Relaxed structures: Fd-3m MgAl2O4(111) on Pna21 ZnGeN2(010)

2 cells of MgAl2O4(111) on 2 of ZnGeN2(010), with [1-10] along [100]; the film is strained by +5.0% and −4.6% in the plane and +0.0% along its normal. The learned potential PET-MAD placed the film on the substrate, for up to three pairs of terminations. DFT then relaxed up to 6 Å on each side of the interface, with the rest of the substrate held and the rest of the film rigid, and the same atoms of each slab alone.

The interface (32 Al, 24 Ge, 16 Mg, 48 N, 64 O and 24 Zn atoms), relaxed in r2SCAN+rVV10:
208
Lattice="0 5.4392 0 -10.3639 0 0 0 0 50.4" pbc="T T F"
N -7.2 2.27 6.505
N -2.019 2.27 6.505
N -9.614 0.405 6.787
N -4.432 0.405 6.787
Zn -5.332 2.155 6.81
Zn -0.15 2.155 6.81
Ge -7.866 0.713 6.95
Ge -2.684 0.713 6.95
Zn -7.785 3.211 8.2
Zn -2.603 3.211 8.2
N -7.032 5.062 8.158
N -1.85 5.062 8.158
Ge -10.352 5.018 8.255
Ge -5.17 5.018 8.255
N -9.811 3.254 8.361
N -4.629 3.254 8.361
N -9.811 0.531 9.78
N -4.629 0.531 9.78
Zn -7.775 0.462 9.919
Zn -2.593 0.462 9.919
Ge -5.19 2.307 9.879
Ge -0.008 2.307 9.879
N -7.051 2.367 9.958
N -1.869 2.367 9.958
N -9.633 3.08 11.384
N -4.451 3.08 11.384
Ge -7.773 3.138 11.479
Ge -2.591 3.138 11.479
Zn -10.36 4.986 11.472
Zn -5.178 4.986 11.472
N -7.212 4.909 11.575
N -2.03 4.909 11.575
N -7.212 2.189 12.984
N -2.03 2.189 12.984
Ge -7.773 0.418 13.08
Ge -2.591 0.418 13.08
Zn -10.36 2.267 13.088
Zn -5.178 2.267 13.088
N -9.633 0.36 13.176
N -4.451 0.36 13.176
N -7.042 5.079 14.594
N -1.86 5.079 14.594
Zn -7.769 3.172 14.681
Zn -2.587 3.172 14.681
Ge -5.182 5.021 14.689
Ge 0 5.021 14.689
N -9.803 3.25 14.785
N -4.621 3.25 14.785
N -9.803 0.53 16.194
N -4.621 0.53 16.194
Zn -7.769 0.453 16.298
Zn -2.587 0.453 16.298
Ge -5.182 2.301 16.29
Ge 0 2.301 16.29
N -7.042 2.36 16.386
N -1.86 2.36 16.386
N -9.633 3.08 17.803
N -4.451 3.08 17.803
Ge -7.773 3.138 17.899
Ge -2.591 3.138 17.899
Zn -10.36 4.986 17.891
Zn -5.178 4.986 17.891
N -7.212 4.909 17.995
N -2.03 4.909 17.995
N -7.212 2.189 19.404
N -2.03 2.189 19.404
N -9.618 0.367 19.539
Ge -7.754 0.415 19.511
Ge -2.615 0.423 19.479
Zn -10.35 2.252 19.473
Zn -5.189 2.288 19.544
N -4.466 0.367 19.619
Zn -2.662 3.214 20.976
Ge -10.349 5.001 21.011
N -7.043 5.078 21.037
N -1.856 5.084 20.972
N -9.767 3.244 21.119
Zn -7.718 3.15 21.206
Ge -5.192 5.074 21.186
N -4.667 3.281 21.293
N -9.738 0.532 22.469
Zn -2.662 0.607 22.582
Ge -10.306 2.269 22.612
N -4.628 0.587 22.679
N -1.827 2.393 22.663
Zn -7.676 0.371 22.833
Ge -5.215 2.324 22.851
N -7.054 2.31 23.034
Ge -2.631 3.528 23.776
Zn -10.248 4.783 23.911
N -9.731 2.967 24.15
N -1.838 5.067 24.153
N -4.318 3.241 24.277
Ge -7.949 3.06 24.554
N -7.486 4.839 24.552
Zn -5.602 4.797 25.102
Al -1.79 0.104 25.88
Mg -8.578 0.356 26.101
O -7.927 2.175 26.166
Mg -3.72 2.837 26.297
O -0.211 0.228 26.683
O -2.533 1.425 26.747
O -5.168 0.254 26.879
O -5.451 3.036 26.919
O -2.571 4.315 26.882
O -0.028 3.008 26.987
O -7.829 4.621 27.338
Al -8.679 3.091 27.788
Al -0.74 1.619 27.914
Al -6.135 4.345 27.949
Al -3.446 0.168 27.952
Al -5.856 1.658 27.994
Al -0.786 4.258 28.021
O -1.685 0.222 28.837
O -9.49 1.679 28.915
O -6.964 2.86 28.859
O -4.276 1.476 28.981
O -4.343 4.415 29.035
O -6.491 0.295 29.138
O -1.436 2.886 29.108
O -9.631 4.194 29.106
Mg -8.422 0.186 29.57
Mg -3.279 2.951 29.691
Al -5.015 0.194 30.285
Al -10.197 2.899 30.271
Mg -1.585 0.188 30.819
Mg -6.801 2.894 30.825
O -3.466 0.187 31.451
O -5.721 1.429 31.492
O -0.542 1.661 31.493
O -8.648 2.906 31.451
O -0.539 4.149 31.492
O -5.724 4.38 31.493
O -8.389 0.186 31.599
O -3.207 2.906 31.599
Al -6.694 0.185 32.58
Al -9.283 1.546 32.579
Al -4.103 1.546 32.579
Al -1.512 2.905 32.58
Al -9.285 4.265 32.579
Al -4.101 4.266 32.579
O -4.999 0.185 33.56
O -10.181 2.905 33.56
O -9.92 0.186 33.707
O -7.665 1.431 33.667
O -2.486 1.661 33.668
O -4.738 2.906 33.707
O -2.483 4.15 33.667
O -7.668 4.38 33.668
Mg -1.442 0.186 34.319
Mg -6.624 2.905 34.319
Al -8.421 0.186 34.907
Al -3.239 2.906 34.907
Mg -5.036 0.185 35.496
Mg -10.218 2.905 35.496
O -6.921 0.187 36.107
O -9.175 1.429 36.147
O -3.996 1.661 36.148
O -1.739 2.906 36.107
O -3.994 4.149 36.147
O -9.178 4.38 36.148
O -1.479 0.186 36.255
O -6.661 2.906 36.255
Al -10.149 0.185 37.236
Al -7.558 1.546 37.235
Al -2.374 1.546 37.234
Al -4.967 2.905 37.236
Al -7.556 4.266 37.234
Al -2.376 4.265 37.235
O -8.454 0.185 38.216
O -3.272 2.905 38.216
O -0.756 1.431 38.322
O -5.94 1.661 38.324
O -5.938 4.15 38.322
O -0.759 4.38 38.324
O -3.011 0.186 38.362
O -8.193 2.906 38.362
Mg -4.893 0.185 39.029
Mg -10.05 2.905 39.043
Al -1.475 0.187 39.534
Al -6.611 2.905 39.61
Mg -8.341 0.184 40.116
Mg -3.234 2.905 40.197
O -10.201 0.187 40.727
O -5.095 2.904 40.734
O -2.08 1.453 40.762
O -7.382 1.656 40.787
O -7.378 4.155 40.788
O -2.082 4.361 40.763
O -4.712 0.184 40.922
O -9.992 2.908 41.054
Al -0.561 1.496 41.822
Al -0.562 4.318 41.822
Al -8.061 2.906 41.913
Al -3.062 0.184 41.986
Al -5.495 4.261 42.049
Al -5.493 1.547 42.05
O -1.297 0.186 42.837
O -3.867 1.513 42.868
O -6.492 2.903 42.867
O -3.867 4.293 42.866
O -6.194 0.184 42.967
O -9.107 1.625 43.135
O -9.104 4.187 43.144
O -1.08 2.906 43.164
Mg -7.933 0.189 43.378
Mg -2.961 2.903 43.584
Al -9.899 2.904 43.935

The strained slab of Fd-3m MgAl2O4(111) alone (32 Al, 16 Mg and 64 O atoms), relaxed in r2SCAN+rVV10:
112
Lattice="0 5.4392 0 -10.3639 0 0 0 0 32" pbc="T T F"
Al -1.734 0.172 7.088
Mg -8.645 0.171 7.323
Mg -3.757 2.894 7.463
O -0.165 0.173 7.708
O -2.588 1.467 7.683
O -2.566 4.301 7.683
O -5.47 2.89 7.932
O -5.162 0.169 8.006
O -7.767 1.566 8.041
O -7.767 4.213 8.039
O -10.345 2.887 8.063
Al -6.137 1.528 8.872
Al -8.554 2.89 8.94
Al -6.138 4.252 8.871
Al -3.621 0.175 8.979
Al -0.674 1.592 9.117
Al -0.682 4.183 9.111
O -1.651 0.17 9.788
O -6.923 2.891 9.998
O -4.271 1.426 10.096
O -9.542 1.627 10.15
O -9.546 4.153 10.145
O -4.265 4.359 10.096
O -6.537 0.17 10.162
O -1.443 2.888 10.169
Mg -8.389 0.169 10.735
Mg -3.31 2.891 10.796
Al -5.032 0.171 11.315
Al -10.154 2.891 11.404
Mg -1.6 0.171 11.884
Mg -6.756 2.89 11.908
O -3.453 0.173 12.543
O -8.635 2.893 12.543
O -5.707 1.416 12.584
O -0.528 1.647 12.585
O -0.525 4.135 12.584
O -5.71 4.367 12.585
O -8.375 0.172 12.691
O -3.193 2.892 12.691
Al -6.681 0.171 13.672
Al -9.27 1.532 13.67
Al -4.09 1.532 13.671
Al -1.499 2.891 13.672
Al -9.272 4.252 13.671
Al -4.088 4.252 13.67
O -4.986 0.172 14.652
O -10.168 2.891 14.652
O -9.906 0.172 14.798
O -7.652 1.417 14.759
O -2.472 1.647 14.76
O -4.724 2.892 14.798
O -2.47 4.137 14.759
O -7.654 4.367 14.76
Mg -1.429 0.172 15.411
Mg -6.611 2.892 15.411
Al -8.408 0.172 15.999
Al -3.226 2.892 15.999
Mg -5.022 0.171 16.587
Mg -10.204 2.891 16.587
O -6.908 0.173 17.198
O -9.162 1.416 17.239
O -3.983 1.647 17.24
O -1.726 2.893 17.198
O -3.98 4.135 17.239
O -9.165 4.367 17.24
O -1.466 0.172 17.346
O -6.648 2.892 17.346
Al -10.135 0.171 18.328
Al -7.545 1.532 18.327
Al -2.361 1.532 18.326
Al -4.953 2.891 18.328
Al -7.543 4.252 18.326
Al -2.363 4.252 18.327
O -8.441 0.172 19.308
O -3.259 2.891 19.308
O -0.742 1.417 19.414
O -5.927 1.647 19.416
O -5.924 4.137 19.414
O -0.745 4.367 19.416
O -2.997 0.172 19.454
O -8.179 2.892 19.454
Mg -4.879 0.172 20.121
Mg -10.037 2.891 20.135
Al -1.462 0.173 20.626
Al -6.598 2.891 20.702
Mg -8.328 0.171 21.208
Mg -3.221 2.892 21.288
O -10.188 0.173 21.818
O -5.082 2.89 21.825
O -2.066 1.44 21.854
O -7.369 1.643 21.879
O -7.364 4.141 21.88
O -2.068 4.347 21.855
O -4.698 0.171 22.014
O -9.978 2.894 22.145
Al -0.548 1.482 22.914
Al -0.549 4.304 22.913
Al -8.048 2.892 23.005
Al -3.049 0.171 23.078
Al -5.48 1.534 23.142
Al -5.481 4.247 23.141
O -1.284 0.172 23.929
O -3.854 1.499 23.96
O -6.478 2.89 23.959
O -3.853 4.28 23.957
O -6.181 0.171 24.059
O -9.094 1.611 24.227
O -9.091 4.174 24.236
O -1.067 2.893 24.256
Mg -7.92 0.175 24.47
Mg -2.948 2.889 24.676
Al -9.885 2.891 25.026

The interface (32 Al, 24 Ge, 16 Mg, 48 N, 64 O and 24 Zn atoms), relaxed in r2SCAN+rVV10:
208
Lattice="0 5.4392 0 -10.3639 0 0 0 0 50.4" pbc="T T F"
N -9.659 3.039 6.507
N -4.477 3.039 6.507
Zn -5.297 4.74 6.826
Zn -0.115 4.74 6.826
N -7.203 4.91 6.759
N -2.021 4.91 6.759
Ge -7.99 3.295 6.915
Ge -2.808 3.295 6.915
N -7.195 2.18 8.131
N -2.013 2.18 8.131
Ge -7.784 0.425 8.236
Ge -2.602 0.425 8.236
Zn -5.185 2.222 8.187
Zn -0.003 2.222 8.187
N -9.641 0.347 8.341
N -4.459 0.347 8.341
N -7.049 5.092 9.765
N -1.867 5.092 9.765
N -9.813 3.241 9.945
Zn -7.779 3.19 9.893
N -4.631 3.241 9.945
Zn -2.597 3.19 9.893
Ge -5.187 5.018 9.872
Ge -0.005 5.018 9.872
N -9.803 0.53 11.364
N -4.621 0.53 11.364
Zn -7.769 0.453 11.468
Zn -2.587 0.453 11.468
Ge -5.182 2.301 11.46
Ge 0 2.301 11.46
N -7.042 2.36 11.556
N -1.86 2.36 11.556
N -9.633 3.08 12.973
N -4.451 3.08 12.973
Ge -7.773 3.138 13.069
Ge -2.591 3.138 13.069
Zn -10.36 4.986 13.061
Zn -5.178 4.986 13.061
N -7.212 4.909 13.165
N -2.03 4.909 13.165
N -7.212 2.189 14.574
N -2.03 2.189 14.574
Ge -7.773 0.418 14.67
Ge -2.591 0.418 14.67
Zn -10.36 2.267 14.677
Zn -5.178 2.267 14.677
N -9.633 0.36 14.765
N -4.451 0.36 14.765
N -7.042 5.079 16.183
N -1.86 5.079 16.183
Zn -7.769 3.172 16.271
Zn -2.587 3.172 16.271
Ge -5.182 5.021 16.279
Ge 0 5.021 16.279
N -9.803 3.25 16.375
N -4.621 3.25 16.375
N -9.803 0.53 17.784
N -4.621 0.53 17.784
Zn -7.769 0.453 17.887
Zn -2.587 0.453 17.887
Ge -5.182 2.301 17.88
Ge 0 2.301 17.88
N -7.042 2.36 17.975
N -1.86 2.36 17.975
N -9.633 3.08 19.393
N -4.451 3.08 19.393
Zn -5.22 4.966 19.441
Ge -7.775 3.131 19.503
Ge -2.584 3.149 19.47
N -1.997 4.907 19.548
Zn -10.325 5.001 19.523
N -7.248 4.913 19.571
Ge -2.58 0.427 21.015
N -7.238 2.189 21.019
Zn -5.212 2.166 20.986
N -2.011 2.201 20.961
N -4.437 0.286 21.109
Ge -7.777 0.408 21.122
Zn -10.332 2.326 21.182
N -9.639 0.402 21.266
N -7.037 5.002 22.545
N -1.847 5.116 22.546
Zn -2.579 3.247 22.597
Ge -5.229 4.862 22.584
N -4.615 3.121 22.728
Zn -7.856 3.216 22.841
Ge -10.35 5.163 22.846
N -9.849 3.371 23.028
Ge -5.485 1.911 23.81
Zn -2.753 0.746 23.89
N -4.612 0.374 24.043
N -1.998 2.497 24.316
N -10.038 0.668 24.42
N -7.083 2.261 24.413
Ge -0.132 2.473 24.538
Zn -8.125 0.725 25.399
Al -2.82 2.92 25.851
Mg -0.888 0.205 26.215
Mg -6.378 3.123 26.186
O -10.168 3.027 26.3
O -4.406 2.998 26.663
O -2.172 4.285 26.776
O -7.333 4.614 26.821
O -2.133 1.656 26.932
O -4.659 0.318 26.99
O -9.566 0.386 27.008
O -7.286 1.733 27.112
Al -6.309 0.357 27.866
Al -1.195 3.001 27.877
Al -3.839 4.421 27.909
Al -8.831 4.501 27.928
Al -3.818 1.612 27.961
Al -8.847 1.617 28.059
O -2.924 3.037 28.84
O -0.246 4.262 28.873
O -8.018 0.303 29.025
O -0.213 1.824 28.959
O -8.416 3.091 29.026
O -5.43 4.483 28.996
O -3.165 0.281 29.101
O -5.382 1.575 29.05
Mg -1.278 0.314 29.622
Mg -6.5 3.023 29.631
Al -9.939 3.061 30.235
Al -4.738 0.304 30.252
Mg -3.001 3.039 30.801
Mg -8.143 0.314 30.92
O -6.299 0.321 31.433
O -1.117 3.041 31.433
O -4.044 1.564 31.474
O -9.223 1.795 31.475
O -9.226 4.283 31.474
O -4.041 4.515 31.475
O -1.376 0.32 31.581
O -6.558 3.04 31.581
Al -3.071 0.319 32.562
Al -5.662 1.68 32.562
Al -0.482 1.68 32.561
Al -8.253 3.039 32.562
Al -5.664 4.4 32.561
Al -0.48 4.4 32.562
O -4.766 0.32 33.543
O -9.947 3.039 33.543
O -2.1 1.565 33.649
O -7.282 4.285 33.649
O -10.209 0.32 33.689
O -7.279 1.795 33.651
O -5.027 3.04 33.689
O -2.097 4.515 33.651
Mg -8.323 0.32 34.301
Mg -3.141 3.04 34.301
Al -1.344 0.32 34.889
Al -6.526 3.04 34.889
Mg -4.729 0.319 35.478
Mg -9.911 3.039 35.478
O -2.844 0.321 36.089
O -0.59 1.564 36.13
O -5.769 1.795 36.13
O -8.026 3.041 36.089
O -5.771 4.283 36.13
O -0.587 4.515 36.13
O -8.286 0.32 36.237
O -3.104 3.04 36.237
Al -9.98 0.319 37.218
Al -7.391 1.68 37.216
Al -2.207 1.68 37.217
Al -4.798 3.039 37.218
Al -7.389 4.4 37.217
Al -2.209 4.4 37.216
O -1.311 0.32 38.198
O -6.493 3.039 38.198
O -6.754 0.32 38.344
O -9.009 1.565 38.304
O -3.825 1.795 38.306
O -1.572 3.04 38.344
O -3.827 4.285 38.304
O -9.006 4.515 38.306
Mg -4.896 0.319 39.025
Mg -10.054 3.039 39.011
Al -3.108 3.041 39.517
Al -8.336 0.32 39.592
Mg -6.606 3.038 40.098
Mg -1.349 0.32 40.179
O -9.852 0.319 40.716
O -2.501 1.775 40.745
O -4.746 3.041 40.709
O -2.503 4.307 40.744
O -7.569 1.57 40.771
O -7.565 4.51 40.769
O -10.235 3.038 40.904
O -4.955 0.323 41.036
Al -4.021 1.732 41.804
Al -4.022 4.35 41.804
Al -6.886 0.32 41.895
Al -9.452 1.675 42.031
Al -1.521 3.038 41.968
Al -9.454 4.401 42.032
O -8.455 0.318 42.849
O -0.716 1.708 42.848
O -3.286 3.04 42.819
O -8.753 3.038 42.949
O -0.716 4.367 42.85
O -3.503 0.321 43.146
O -5.843 1.602 43.127
O -5.84 4.479 43.117
Mg -7.014 3.043 43.36
Mg -1.622 0.318 43.566
Al -5.048 0.319 43.917
